Relaxed surfaces of Ba8Pd2Au3 (C2/m)

Miller indices refer to the conventional cell with roughly a = 16.4 Å, b = 9.5 Å, c = 8.1 Å, beta = 109.7°. A slab's termination, or an adsorbate's site, needn't be the most stable one. Unless it was free, the lattice is the bulk crystal's, which may come from another functional.

A (001) slab (6 Au, 16 Ba and 4 Pd atoms), relaxed in RPBE with the first 13 atoms held:
26
Lattice="9.5818 0 0 -4.7806 8.3041 0 0 0 29.3496" pbc="T T F"
Ba -0.076 2.772 6.834
Ba -2.329 6.887 6.76
Ba 2.361 6.988 6.834
Ba 4.885 2.716 6.853
Pd 0.012 5.533 8.45
Au 2.39 1.376 8.513
Au 4.801 5.546 8.513
Pd 7.2 1.377 8.588
Ba 2.315 4.201 10.244
Ba -2.3 4.208 10.314
Ba 0.007 8.198 10.314
Ba -4.762 8.293 10.39
Au -2.378 6.915 12.413
Ba 0.001 5.539 14.422
Ba 2.314 1.298 14.553
Ba 7.318 1.309 14.618
Ba 4.831 5.651 14.553
Pd 2.42 4.141 16.223
Au -2.364 4.142 16.306
Au 0.032 8.286 16.306
Pd -4.752 8.287 16.475
Ba 4.714 2.814 17.97
Ba 0.104 2.855 18.078
Ba 2.379 6.79 18.078
Ba -2.297 6.868 18.164
Au 0.06 5.506 20.129

A (001) slab with O added as an adsorbate (6 Au, 16 Ba, 1 O and 4 Pd atoms), relaxed in RPBE with the first 13 atoms held:
27
Lattice="9.5818 0 0 -4.7806 8.3041 0 0 0 29.3496" pbc="T T F"
Au 0.047 5.513 6.759
Ba -2.319 6.881 8.717
Ba 0.097 2.848 8.796
Ba 2.381 6.799 8.796
Ba 4.706 2.819 8.875
Au -2.378 4.143 10.543
Pd -4.771 8.299 10.455
Au 0.025 8.298 10.543
Pd 2.418 4.142 10.632
Ba 2.325 1.318 12.337
Ba 7.292 1.324 12.267
Ba 4.819 5.631 12.337
Ba 0.006 5.537 12.413
Au -2.374 6.927 14.442
Ba -2.306 4.184 16.44
Ba 0.124 0.001 16.554
Ba -0.048 8.237 16.573
Ba 2.375 4.05 16.655
Pd 7.217 1.297 18.115
Pd 0.092 5.522 18.249
Au 4.815 5.513 18.264
Au 2.436 1.314 18.602
Ba 2.38 6.962 19.906
Ba -0.334 2.895 20.198
Ba 5.242 2.854 20.262
Ba -2.292 6.418 20.356
O 7.233 4.068 20.89

A (001) slab with O added as an adsorbate (6 Au, 16 Ba, 1 O and 4 Pd atoms), relaxed in RPBE with the first 13 atoms held:
27
Lattice="9.5818 0 0 -4.7806 8.3041 0 0 0 29.3496" pbc="T T F"
Au 0.047 5.513 6.759
Ba -2.319 6.881 8.717
Ba 0.097 2.848 8.796
Ba 2.381 6.799 8.796
Ba 4.706 2.819 8.875
Au -2.378 4.143 10.543
Pd -4.771 8.299 10.455
Au 0.025 8.298 10.543
Pd 2.418 4.142 10.632
Ba 2.325 1.318 12.337
Ba 7.292 1.324 12.267
Ba 4.819 5.631 12.337
Ba 0.006 5.537 12.413
Au -2.369 6.91 14.439
Ba -4.648 8.227 16.547
Ba -2.309 4.279 16.579
Ba -0.059 8.17 16.579
Ba 2.362 4.174 16.934
Pd 7.218 1.367 17.769
Au 2.427 1.306 18.595
Au 4.88 5.55 18.595
Pd -0.022 5.553 18.57
Ba -0.376 2.534 20.25
Ba 2.417 7.366 20.25
Ba 5.221 2.521 20.269
Ba -2.259 6.846 20.282
O 7.207 1.373 21.057

A (001) slab (6 Au, 16 Ba and 4 Pd atoms), relaxed in RPBE with the first 13 atoms held:
26
Lattice="9.5818 0 0 -4.7806 8.3041 0 0 0 29.3496" pbc="T T F"
Au 0.047 5.513 6.759
Ba -2.319 6.881 8.717
Ba 0.097 2.848 8.796
Ba 2.381 6.799 8.796
Ba 4.706 2.819 8.875
Au -2.378 4.143 10.543
Pd -4.771 8.299 10.455
Au 0.025 8.298 10.543
Pd 2.418 4.142 10.632
Ba 2.325 1.318 12.337
Ba 7.292 1.324 12.267
Ba 4.819 5.631 12.337
Ba 0.006 5.537 12.413
Au -2.362 6.911 14.446
Ba -2.276 4.196 16.544
Ba 0.038 8.201 16.539
Ba -4.708 8.272 16.526
Ba 2.393 4.169 16.634
Pd 7.237 1.364 18.271
Au 2.447 1.357 18.387
Pd 0.065 5.519 18.397
Au 4.855 5.522 18.389
Ba 4.936 2.693 20.039
Ba -0.031 2.764 20.034
Ba 2.399 6.971 20.036
Ba -2.264 6.863 20.121

A (001) slab with OH added as an adsorbate (6 Au, 16 Ba, 1 H, 1 O and 4 Pd atoms), relaxed in RPBE with the first 13 atoms held:
28
Lattice="9.5818 0 0 -4.7806 8.3041 0 0 0 29.3496" pbc="T T F"
Au 0.047 5.513 6.759
Ba -2.319 6.881 8.717
Ba 0.097 2.848 8.796
Ba 2.381 6.799 8.796
Ba 4.706 2.819 8.875
Au -2.378 4.143 10.543
Pd -4.771 8.299 10.455
Au 0.025 8.298 10.543
Pd 2.418 4.142 10.632
Ba 2.325 1.318 12.337
Ba 7.292 1.324 12.267
Ba 4.819 5.631 12.337
Ba 0.006 5.537 12.413
Au -2.371 6.924 14.442
Ba -2.304 4.167 16.436
Ba -0.032 8.204 16.586
Ba -4.67 8.275 16.567
Ba 2.371 4.061 16.673
Pd 7.218 1.34 18.206
Pd 0.036 5.475 18.326
Au 4.849 5.475 18.317
Au 2.434 1.31 18.577
Ba 2.386 6.931 19.957
Ba -0.223 2.817 20.141
Ba 5.108 2.759 20.168
Ba -2.286 6.578 20.255
O 7.223 4.064 21.336
H 7.214 4.039 22.309

A (001) slab with OH added as an adsorbate (6 Au, 16 Ba, 1 H, 1 O and 4 Pd atoms), relaxed in RPBE with the first 13 atoms held:
28
Lattice="9.5818 0 0 -4.7806 8.3041 0 0 0 29.3496" pbc="T T F"
Au 0.047 5.513 6.759
Ba -2.319 6.881 8.717
Ba 0.097 2.848 8.796
Ba 2.381 6.799 8.796
Ba 4.706 2.819 8.875
Au -2.378 4.143 10.543
Pd -4.771 8.299 10.455
Au 0.025 8.298 10.543
Pd 2.418 4.142 10.632
Ba 2.325 1.318 12.337
Ba 7.292 1.324 12.267
Ba 4.819 5.631 12.337
Ba 0.006 5.537 12.413
Au -2.361 6.889 14.485
Ba 0.149 8.199 16.478
Ba 4.77 8.257 16.466
Ba 2.411 4.369 16.569
Ba -2.269 4.262 16.715
Au 2.454 1.435 17.913
Pd 7.239 1.395 18.351
Pd 0.105 5.605 18.487
Au 4.846 5.6 18.51
Ba 4.681 2.639 20.098
Ba 0.237 2.686 20.087
Ba 2.4 7.055 20.079
Ba -2.278 7.23 20.18
O 2.486 1.439 21.312
H 2.463 1.472 22.286

A (001) slab (6 Au, 16 Ba and 4 Pd atoms, net moment 1.4 μB), relaxed in r2SCAN+rVV10 with the first 13 atoms held:
26
Lattice="9.276 0 0 -4.6489 8.0269 0 0 0 28.8368" pbc="T T F"
Ba 2.218 4.069 11.449
Ba 9.265 0.007 11.54
Ba -2.26 4.053 11.479
Ba -0.013 7.951 11.479
Au -2.338 6.695 13.459
Ba 2.233 1.309 15.439
Ba -0.015 5.356 15.378
Ba 4.614 5.438 15.439
Ba 7.032 1.294 15.469
Pd 2.302 4.02 17.131
Au 4.627 0.013 17.198
Au 6.934 4.016 17.198
Pd 9.259 0.01 17.264
Ba 4.704 2.636 8.044
Ba -0.08 2.691 8.024
Ba -2.286 6.665 7.968
Ba 2.259 6.747 8.024
Au 2.299 1.341 9.711
Pd -0.014 5.355 9.654
Au 4.619 5.365 9.711
Pd 6.958 1.336 9.753
Ba 4.526 2.738 18.886
Ba 0.043 2.752 18.932
Ba 2.267 6.611 18.932
Ba -2.296 6.671 18.999
Au 0 5.347 20.85

A (110) slab (6 Au, 16 Ba and 4 Pd atoms, net moment 0.8 μB), relaxed in r2SCAN+rVV10:
26
Lattice="7.9396 0 0 2.7004 8.8742 0 0 0 29.5978" pbc="T T F"
Ba 3.004 4.064 7.872
Ba 4.156 8.352 8.085
Au 4.035 1.216 8.835
Pd 5.304 5.642 8.992
Ba 7.949 7.25 9.838
Ba 6.587 2.867 9.988
Au 10.634 8.871 10.883
Ba 2.746 1.603 11.756
Ba 4.06 6.008 11.8
Pd 5.284 3.239 12.842
Au 6.684 7.656 12.793
Ba 6.53 0.506 13.82
Ba 7.811 4.809 13.816
Ba 4.11 3.532 15.778
Ba 5.529 8.103 15.782
Pd 5.356 0.798 16.756
Au 6.657 5.256 16.805
Ba 7.894 2.435 17.841
Ba 9.281 6.904 17.798
Au 2.706 4.041 18.715
Ba 4.053 1.17 19.61
Ba 5.391 5.662 19.76
Pd 8.037 7.27 20.606
Au 6.605 2.822 20.763
Ba 9.184 4.56 21.513
Ba 10.336 8.847 21.726

A (111) slab (9 Au, 24 Ba and 6 Pd atoms, net moment 1.8 μB), relaxed in r2SCAN+rVV10:
39
Lattice="9.276 0 0 2.3157 11.9798 0 0 0 29.451" pbc="T T F"
Ba 2.425 6.356 7.933
Ba 6.854 6.483 8.041
Au 9.255 4.385 8.506
Pd 4.641 4.332 8.674
Ba 6.94 2.24 8.964
Ba 2.314 2.255 9.083
Au 9.248 0.06 9.726
Ba 4.605 9.749 10.343
Ba 9.27 9.753 10.481
Au 2.305 7.536 10.915
Pd 6.936 7.609 10.918
Ba 9.176 5.466 11.509
Ba 4.693 5.44 11.564
Ba 4.733 0.812 12.948
Ba 9.186 0.855 12.896
Au 4.621 10.716 13.43
Pd 9.278 10.646 13.521
Ba 2.317 8.513 14.02
Ba 6.939 8.51 13.97
Au 4.627 6.271 14.725
Ba 6.937 4.029 15.431
Ba 2.315 4.033 15.48
Pd 9.252 1.896 15.93
Au 4.634 1.827 16.021
Ba 4.521 11.73 16.503
Ba 9.344 11.687 16.555
Ba 4.561 7.102 17.887
Ba 9.355 7.076 17.942
Pd 2.319 4.933 18.533
Au 6.949 5.006 18.536
Ba 9.26 2.789 18.97
Ba 4.65 2.793 19.108
Au 6.966 0.503 19.725
Ba 6.94 10.288 20.368
Ba 2.315 10.302 20.487
Pd 4.613 8.21 20.777
Au 9.275 8.157 20.945
Ba 2.4 6.059 21.41
Ba 6.829 6.187 21.518

A (20-1) slab (6 Au, 16 Ba and 4 Pd atoms, net moment 0.5 μB), relaxed in r2SCAN+rVV10 with the first 13 atoms held:
26
Lattice="9.2651 0 0 -4.6325 9.2054 0 0 0 25.7932" pbc="T T F"
Ba 0 9.193 11.035
Ba 0 0.005 11.167
Ba 4.633 4.682 11.233
Au -2.31 6.946 11.2
Au 2.31 6.946 11.2
Ba 0 4.699 11.365
Pd 4.633 4.547 14.428
Ba -2.383 6.789 14.436
Ba 2.383 6.789 14.436
Au 0 0 14.464
Ba 2.249 2.417 14.492
Ba 7.016 2.417 14.492
Pd 0 4.659 14.5
Ba 2.4 2.214 7.895
Ba 6.865 2.214 7.895
Pd 4.633 0.047 8.019
Au 4.633 4.639 7.986
Ba -2.426 7.131 7.969
Ba 2.426 7.131 7.969
Pd 0 0.195 8.115
Ba 4.633 4.483 17.55
Ba 0 0.062 17.646
Ba 0 4.538 17.61
Au 2.309 2.271 17.716
Au 6.956 2.271 17.716
Ba 4.633 0.103 17.874

A (001) slab (12 Au, 32 Ba and 8 Pd atoms, net moment 2.8 μB), relaxed in r2SCAN+rVV10:
52
Lattice="9.276 0 0 0.0218 16.0539 0 0 0 30.7558" pbc="T T F"
Au 0.049 0.026 7.951
Ba 7.071 14.769 9.825
Ba 0.074 2.591 9.908
Ba 2.276 6.659 9.884
Ba 7.031 6.737 9.93
Ba 4.745 10.744 9.916
Ba 9.234 10.673 9.939
Ba 2.319 14.827 9.895
Ba 4.569 2.624 9.979
Pd 4.691 13.398 11.52
Pd 0.011 5.352 11.571
Au 4.657 5.364 11.612
Au 2.361 9.38 11.596
Pd 6.982 9.376 11.639
Pd 2.327 1.336 11.726
Au 6.977 1.345 11.68
Au 0.053 13.393 11.659
Ba 2.47 12.094 13.346
Ba 2.274 4.053 13.394
Ba 7.043 4.081 13.376
Ba 0.021 7.976 13.371
Ba 4.673 8.047 13.412
Ba 6.914 12.09 13.365
Ba 4.67 15.958 13.391
Ba 0.014 0.001 13.509
Au 2.35 6.717 15.354
Au 6.974 14.699 15.402
Ba 0.012 5.361 17.247
Ba 4.651 13.369 17.343
Ba 2.259 1.281 17.38
Ba 7.028 1.31 17.362
Ba 4.654 5.458 17.365
Ba 2.41 9.326 17.391
Ba 6.854 9.323 17.41
Ba 0.027 13.44 17.385
Pd 6.975 4.026 19.03
Au 4.645 -0.002 19.144
Au 2.325 4.018 19.076
Au 9.271 8.023 19.097
Pd 2.342 12.04 19.117
Pd 0.015 0.01 19.185
Pd 4.633 8.018 19.236
Au 6.963 12.036 19.16
Ba 4.733 2.739 20.776
Ba 9.229 2.771 20.848
Ba 0.09 10.743 20.817
Ba 4.579 10.672 20.84
Ba 2.293 14.679 20.826
Ba 2.253 6.647 20.931
Ba 7.005 6.589 20.861
Ba 7.048 14.757 20.872
Au 9.253 5.336 22.805

A (221) slab (12 Au, 32 Ba and 8 Pd atoms, net moment 2.2 μB), relaxed in r2SCAN+rVV10:
52
Lattice="9.276 0 0 0.0044 18.3845 0 0 0 25.8535" pbc="T T F"
Ba 9.127 4.849 7.927
Au 2.295 6.908 8.028
Ba 4.612 9.184 8.022
Ba 0.003 13.933 7.952
Ba 4.765 18.221 8.031
Ba 4.717 4.803 8.135
Au 2.317 11.59 8.065
Ba 4.654 13.913 8.075
Au 2.325 16.135 8.059
Pd 6.954 6.962 8.162
Ba 9.275 9.2 8.194
Pd 6.978 16.045 8.199
Ba 9.203 18.309 8.181
Au 4.625 0.069 11.24
Ba 2.306 7.023 11.235
Ba 6.959 7.027 11.237
Au 4.626 9.289 11.239
Pd 9.269 0.11 11.279
Ba 6.953 2.329 11.341
Au 4.63 4.684 11.316
Pd 0.01 9.225 11.335
Ba 2.239 11.48 11.321
Ba 7.02 16.25 11.274
Ba 2.237 16.289 11.259
Ba 2.296 2.335 11.387
Ba 7.048 11.428 11.367
Ba 4.612 0.149 14.512
Ba 9.27 0.143 14.467
Ba 0.055 9.383 14.533
Ba 4.522 9.434 14.487
Pd 2.284 11.638 14.519
Au 6.94 16.179 14.538
Pd 2.297 2.368 14.574
Au 6.94 2.41 14.614
Ba 0.057 4.574 14.594
Ba 4.55 4.613 14.58
Au 6.944 11.573 14.615
Ba 4.611 13.835 14.616
Ba 9.264 13.839 14.619
Ba 2.367 2.554 17.673
Pd 4.592 4.818 17.654
Ba 2.295 11.663 17.66
Pd 4.616 13.901 17.692
Ba 6.853 16.06 17.719
Ba 6.805 2.641 17.823
Au 9.245 4.728 17.795
Ba 6.916 6.95 17.778
Au 9.253 9.272 17.788
Ba 6.958 11.679 17.832
Au 9.275 13.954 17.825
Ba 2.291 6.93 17.902
Ba 2.443 16.014 17.927

A (120) slab (15 Au, 40 Ba and 10 Pd atoms, net moment 2.3 μB), relaxed in r2SCAN+rVV10:
65
Lattice="7.9396 0 0 2.862 31.6623 0 0 0 30.1152" pbc="T T F"
Ba 4.334 30.367 8.105
Au 4.04 0.581 8.413
Ba 3.158 26.227 9.002
Ba 6.561 2.389 9.175
Pd 5.491 28.012 9.665
Ba 8.133 29.804 10.084
Ba 9.531 21.878 10.356
Au 4.194 23.714 10.642
Au 2.9 31.614 10.664
Ba 2.785 1.742 11.122
Ba 8.38 17.712 11.218
Ba 6.748 25.592 11.343
Pd 5.391 3.543 11.725
Pd 2.76 19.496 11.883
Ba 7.842 5.312 12.235
Ba 4.259 29.086 12.295
Ba 6.858 13.306 12.444
Ba 5.403 21.252 12.385
Au 6.863 30.951 12.835
Au 1.449 15.201 12.867
Au 8.093 23.058 12.964
Ba 5.537 9.142 13.344
Ba 6.578 1.195 13.379
Ba 2.912 24.797 13.405
Ba 4.071 17.029 13.51
Pd 7.957 10.902 13.952
Pd 5.451 26.673 13.998
Ba 4.141 4.657 14.447
Ba 2.668 12.684 14.512
Ba 9.492 20.509 14.544
Ba 7.983 28.439 14.53
Au 6.665 6.605 14.921
Au 5.401 14.476 15.058
Au 4.136 22.346 15.194
Ba 2.819 0.512 15.585
Ba 1.309 8.442 15.571
Ba 8.134 16.267 15.603
Ba 6.66 24.294 15.668
Pd 5.351 2.278 16.117
Pd 2.844 18.049 16.163
Ba 6.731 11.922 16.605
Ba 7.89 4.154 16.71
Ba 4.224 27.756 16.736
Ba 5.265 19.81 16.771
Au 2.708 5.893 17.151
Au 1.413 13.75 17.248
Au 6.8 29.663 17.28
Ba 5.399 7.699 17.73
Ba 3.943 15.645 17.671
Ba 9.405 31.527 17.82
Ba 2.959 23.64 17.88
Pd 8.041 9.456 18.232
Pd 5.411 25.408 18.39
Ba 4.053 3.359 18.772
Ba 2.422 11.239 18.898
Ba 8.017 27.209 18.993
Au 6.607 5.237 19.473
Au 2.824 29 19.452
Ba 1.271 7.073 19.759
Ba 5.531 30.81 20.031
Pd 5.311 0.939 20.45
Ba 4.241 26.562 20.941
Ba 7.644 2.724 21.114
Au 6.761 28.37 21.702
Ba 9.33 30.246 22.01

A (42-1) slab (12 Au, 32 Ba and 8 Pd atoms, net moment 0.8 μB), relaxed in r2SCAN+rVV10 with the first 30 atoms held:
52
Lattice="10.3054 0 0 3.908 17.9643 0 0 0 30.7173" pbc="T T F"
Ba 5.979 12.626 12.22
Ba 4.041 3.745 12.305
Ba 5.184 8.287 12.341
Ba 7.078 17.351 12.254
Pd 8.198 7.604 13.074
Pd 10.052 16.5 13.061
Ba 10.301 2.395 13.83
Ba 13.066 15.817 13.795
Ba 11.172 6.753 13.881
Ba 12.27 11.478 13.915
Au 3.062 1.645 14.575
Au 4.036 6.14 14.571
Au 5.011 10.635 14.568
Ba 6.108 0.802 15.228
Ba 7.207 5.527 15.262
Ba 8.077 9.885 15.313
Ba 9.221 14.427 15.348
Pd 10.18 4.676 16.069
Pd 12.234 13.744 16.082
Ba 2.889 3.993 16.802
Ba 4.032 8.535 16.838
Ba 4.903 12.893 16.889
Ba 6.002 17.618 16.923
Au 7.099 7.785 17.583
Au 8.073 12.28 17.579
Au 9.047 16.775 17.575
Ba 10.144 6.941 18.235
Ba 11.243 11.666 18.269
Ba 12.113 16.025 18.32
Ba 9.349 2.602 18.356
Ba 8.181 17.28 8.028
Au 11.158 16.391 8.639
Ba 3.888 15.63 9.413
Ba 1.177 2.09 9.469
Pd 4.126 1.419 10.113
Ba 7.147 0.672 10.928
Ba 8.333 5.511 10.947
Ba 10.208 14.295 10.868
Au 10.3 0.002 11.582
Au 11.272 4.488 11.567
Au 2.955 13.467 11.564
Pd 1.989 1.857 19.005
Pd 3.937 10.908 19.054
Ba 6.853 10.176 19.668
Ba 5.031 1.191 19.79
Ba 8.058 14.655 19.801
Au 8.215 0.455 20.516
Au 11.116 13.962 20.602
Ba 3.796 13.081 21.186
Ba 5.02 17.87 21.223
Pd 7.975 17.029 21.712
Ba 10.761 16.432 22.586

A (31-1) slab (9 Au, 24 Ba and 6 Pd atoms, net moment 1 μB), relaxed in r2SCAN+rVV10 with the first 19 atoms held:
39
Lattice="10.3054 0 0 -0.1285 12.2009 0 0 0 30.0376" pbc="T T F"
Ba 3.042 11.436 12.166
Ba 8.234 5.335 12.328
Pd 6.015 10.413 12.739
Au 0.974 4.357 12.753
Ba 4.041 3.447 13.29
Ba 9.029 9.57 13.281
Ba -0.004 1.762 14.435
Ba 5.184 7.84 14.444
Au 3.062 0.852 14.973
Pd 8.198 6.997 14.986
Ba 5.979 12.075 15.397
Ba 0.866 5.974 15.559
Au 4.036 5.209 16.077
Ba 7.207 4.444 16.594
Ba 1.965 10.545 16.757
Pd 10.18 3.421 17.167
Au 5.011 9.566 17.181
Ba 2.889 2.579 17.709
Ba 8.077 8.656 17.718
Ba 4.283 0.258 8.042
Au 7.11 11.382 8.412
Ba 10.146 10.462 8.983
Ba 1.14 2.534 10.106
Ba 6.139 8.812 10.065
Au 9.192 7.851 10.54
Pd 4.126 1.754 10.575
Ba 1.9 6.974 11.149
Ba 7.128 0.766 11.192
Au 10.163 12.191 11.663
Ba 9.361 0.847 18.8
Ba 4.057 6.975 18.803
Pd 1.866 12.175 19.308
Au 7.102 6.068 19.436
Ba 10.116 5.164 19.785
Ba 4.91 11.34 19.913
Au 8.098 10.455 20.423
Ba 0.998 9.761 20.988
Pd 3.948 8.79 21.236
Ba 6.73 8.008 21.933

A (33-1) slab (12 Au, 32 Ba and 8 Pd atoms, net moment 2.3 μB), relaxed in r2SCAN+rVV10 with the first 27 atoms held:
52
Lattice="9.276 0 0 -2.2851 22.7928 0 0 0 30.8334" pbc="T T F"
Au 6.965 7.125 12.783
Ba -0.067 16.692 13.188
Ba 4.731 16.665 13.167
Pd 4.636 3.142 13.432
Au 0.004 3.207 13.447
Ba 2.329 12.523 13.83
Ba 6.976 12.597 13.76
Ba 4.642 8.777 14.44
Ba 0.013 8.851 14.37
Au 2.338 18.167 14.753
Pd 6.982 18.232 14.768
Ba 2.409 4.682 15.012
Ba 6.887 4.709 15.033
Au 4.653 14.249 15.417
Ba -0.094 1.023 15.821
Ba 4.705 0.996 15.8
Pd 2.325 10.266 16.065
Au 6.969 10.331 16.08
Ba 4.665 19.722 16.393
Ba 0.017 19.647 16.464
Ba 6.978 15.976 17.003
Ba 2.33 15.901 17.074
Au 2.312 2.499 17.387
Pd 6.956 2.563 17.402
Ba 0.098 11.807 17.646
Ba 4.575 11.833 17.666
Au 2.342 21.374 18.05
Ba 4.465 2.917 7.85
Ba 0.066 2.478 8.125
Au 6.931 3.973 9.536
Pd 2.314 3.907 9.646
Au 0.004 0.08 10.121
Ba 2.21 9.668 10.575
Ba 7.035 9.52 10.671
Ba 0.004 5.482 11.172
Ba 4.611 5.39 11.28
Ba 2.317 1.643 11.785
Ba 6.964 1.656 11.76
Au 4.638 11.008 12.142
Pd 0.018 10.996 12.162
Pd 0.009 17.497 18.666
Au 4.662 17.493 18.689
Ba 4.689 4.02 19.027
Ba -0.056 3.985 19.057
Ba 6.966 0.302 19.592
Ba 2.305 0.257 19.664
Ba 7.092 18.84 20.24
Ba 2.256 18.97 20.154
Pd -0.005 1.774 21.237
Au 4.639 1.775 21.295
Ba 2.193 2.884 22.949
Ba 7.072 2.823 22.993

A (11-3) slab (15 Au, 40 Ba and 10 Pd atoms, net moment 0.9 μB), relaxed in r2SCAN+rVV10 with the first 41 atoms held:
65
Lattice="9.276 0 0 2.3594 23.946 0 0 0 32.2907" pbc="T T F"
Pd 6.995 22.552 12.224
Au 2.363 22.569 12.288
Ba 4.664 15.648 12.648
Ba 9.311 15.745 12.68
Au 2.338 8.695 12.913
Ba 4.64 1.645 13.147
Ba 9.287 1.742 13.179
Au 4.671 18.767 13.538
Pd 9.315 18.784 13.602
Ba 2.415 11.823 13.969
Ba 6.893 11.817 14.003
Ba 4.769 21.893 14.331
Ba 9.246 21.888 14.364
Pd 2.346 14.926 14.731
Au 6.991 14.944 14.795
Ba 9.291 8.022 15.155
Ba 4.662 8.12 15.187
Au 6.965 1.069 15.42
Ba 2.35 17.965 15.654
Ba 6.998 18.063 15.685
Au 9.298 11.141 16.045
Pd 4.666 11.159 16.109
Ba 2.244 4.192 16.509
Ba 7.042 4.197 16.476
Ba 9.396 14.268 16.837
Ba 4.597 14.262 16.871
Pd 6.974 7.301 17.238
Au 2.342 7.318 17.302
Ba 4.642 0.397 17.661
Ba 9.289 0.494 17.693
Au 4.675 17.39 17.927
Ba 6.977 10.34 18.16
Ba 2.349 10.437 18.192
Au 4.649 3.516 18.552
Pd 9.293 3.533 18.616
Ba 4.753 20.517 18.983
Ba 9.23 20.512 19.016
Ba 4.747 6.642 19.344
Ba 9.224 6.637 19.377
Pd 4.684 23.621 19.744
Au 9.328 23.639 19.808
Au 9.287 0.232 8.087
Ba 9.4 3.136 9.185
Ba 9.325 23.432 10.215
Ba 4.676 23.471 10.243
Au 6.993 16.342 10.508
Au 6.948 2.593 11.097
Pd 2.277 2.575 11.215
Ba 7.056 19.417 11.491
Ba 2.269 19.479 11.516
Ba 2.729 5.495 12.056
Ba 2.076 16.848 19.549
Ba 7.28 16.841 19.528
Au 4.673 15.243 20.4
Ba 2.286 2.675 20.601
Ba 7.024 2.783 20.628
Pd 7.05 19.549 21.047
Pd 9.311 15.322 21.14
Au 2.321 19.611 21.077
Ba 7.011 13.491 21.724
Ba 2.352 13.538 21.797
Ba 6.939 22.657 21.819
Ba 2.44 22.764 21.789
Ba 4.743 17.993 22.478
Ba 9.262 18.188 22.862

A (13-1) slab (12 Au, 32 Ba and 8 Pd atoms, net moment 2.5 μB), relaxed in r2SCAN+rVV10:
52
Lattice="13.855 0 0 6.3205 13.9879 0 0 0 30.7565" pbc="T T F"
Ba 2.467 5.192 7.982
Pd 13.839 4.613 9.327
Ba 6.908 6.854 9.582
Ba 10.849 4.202 9.903
Au 3.832 6.732 10.395
Ba 14.669 2.05 10.779
Ba 10.643 8.892 10.789
Au 7.822 4.197 11.126
Au 11.582 1.704 11.726
Ba 14.729 6.356 11.673
Pd 7.827 8.65 11.869
Ba 4.654 4.094 12.085
Ba 14.758 10.995 12.28
Ba 8.566 1.559 12.904
Ba 4.793 8.53 12.921
Pd 15.525 3.767 13.231
Au 11.7 10.74 13.16
Ba 8.569 6.174 13.611
Ba 18.479 13.17 13.627
Au 15.549 8.431 14.048
Ba 12.512 3.563 14.176
Ba 8.678 10.492 14.309
Au 5.507 5.933 14.65
Pd 15.504 12.974 14.571
Ba 2.321 1.343 15.091
Ba 12.429 8.296 15.117
Ba 12.505 12.684 15.639
Ba 16.292 5.65 15.665
Au 13.107 1.059 16.106
Pd 9.43 8.007 16.186
Ba 16.256 10.488 16.448
Ba 6.101 3.429 16.581
Au 9.385 12.55 16.708
Ba 10.044 0.819 17.146
Ba 6.454 7.811 17.129
Pd 3.088 3.225 17.525
Au 13.234 10.241 17.597
Ba 6.286 12.45 17.836
Ba 10.047 5.434 17.852
Ba 10.176 9.985 18.476
Ba 13.96 2.899 18.671
Pd 17.107 12.331 18.887
Au 7.031 5.289 19.03
Ba 3.884 0.637 19.083
Au 10.791 2.795 19.631
Ba 3.944 4.942 19.978
Ba 14.291 12.088 19.967
Au 0.927 0.261 20.362
Ba 7.764 2.791 20.854
Ba 11.705 0.139 21.174
Pd 4.774 2.38 21.429
Ba 2.292 1.8 22.774

A (22-1) slab (9 Au, 24 Ba and 6 Pd atoms, net moment 2.5 μB), relaxed in r2SCAN+rVV10 with the first 18 atoms held:
39
Lattice="9.276 0 0 0.0262 15.8881 0 0 0 30.7703" pbc="T T F"
Au 0.004 2.616 13.501
Pd 4.636 2.554 13.475
Au 6.965 6.589 13.496
Pd 0.017 10.625 13.517
Au 4.649 10.563 13.491
Ba 2.409 3.811 15.29
Ba 6.887 3.834 15.314
Ba 0.013 8.029 15.347
Ba 4.642 7.944 15.404
Ba 2.329 11.739 15.423
Ba 6.976 11.824 15.366
Ba 4.705 0.046 15.456
Ba 9.182 0.069 15.481
Au 2.312 1.265 17.269
Pd 6.956 1.326 17.295
Pd 2.325 9.144 17.253
Au 6.969 9.205 17.279
Au 4.653 13.179 17.274
Ba 4.487 3.287 7.947
Ba 0.061 2.685 8.143
Au 0.005 0.009 9.768
Pd 2.306 3.899 9.848
Au 6.941 4.008 9.765
Ba 2.318 1.339 11.614
Ba 6.963 1.361 11.589
Ba 9.282 5.243 11.606
Ba 4.604 5.136 11.729
Ba 2.198 9.597 11.72
Ba 7.055 9.343 11.83
Ba 4.558 10.425 18.936
Ba 0.14 10.22 19.027
Ba 4.69 2.485 19.141
Ba 2.321 14.554 19.14
Ba 6.995 14.611 19.08
Ba 9.221 2.457 19.158
Pd 9.294 15.808 20.944
Au 4.66 15.775 20.999
Ba 2.193 0.732 22.811
Ba 7.065 0.654 22.848

A (130) slab (12 Au, 32 Ba and 8 Pd atoms, net moment 1.9 μB), relaxed in r2SCAN+rVV10 with the first 26 atoms held:
52
Lattice="7.9396 0 0 0.1616 23.175 0 0 0 30.0743" pbc="T T F"
Ba 1.56 20.794 12.308
Ba 5.527 9.319 12.399
Pd 0.142 11.099 12.763
Au 4.131 22.711 12.774
Ba 6.541 1.482 13.096
Ba 2.692 12.99 13.148
Au 5.401 14.833 13.524
Ba 0.17 16.675 13.9
Ba 4.099 5.009 13.952
Au 6.67 6.955 14.275
Pd 2.72 18.566 14.286
Ba 5.274 20.347 14.649
Ba 1.302 8.871 14.74
Ba 6.8 12.452 15.334
Ba 2.827 0.976 15.425
Pd 5.381 2.757 15.789
Au 1.431 14.368 15.8
Ba 4.002 16.314 16.122
Ba 7.932 4.648 16.174
Au 2.7 6.49 16.55
Ba 5.409 8.333 16.926
Ba 1.56 19.841 16.978
Pd 7.959 10.224 17.312
Au 4.131 21.787 17.301
Ba 2.574 12.004 17.675
Ba 6.541 0.529 17.766
Ba 1.608 21.719 8.064
Au 3.995 0.459 8.251
Ba 6.512 2.331 8.838
Ba 0.425 17.65 9.348
Pd 2.783 19.481 9.797
Ba 5.399 21.34 10.109
Au 0.007 0.009 10.502
Ba 2.744 1.837 10.859
Ba 6.875 13.351 11.084
Au 1.441 15.323 11.247
Pd 5.346 3.706 11.292
Ba 7.822 5.48 11.668
Ba 4.02 17.224 11.727
Ba 4.081 4.099 18.347
Ba 0.279 15.843 18.406
Au 6.66 6 18.827
Pd 2.755 17.617 18.782
Ba 1.226 7.972 18.991
Ba 5.357 19.486 19.215
Au 0.154 21.314 19.572
Ba 2.864 23.158 19.965
Pd 5.318 1.842 20.277
Ba 7.677 3.673 20.727
Ba 1.589 18.992 21.236
Au 4.106 20.864 21.824
Ba 6.654 22.779 22.011
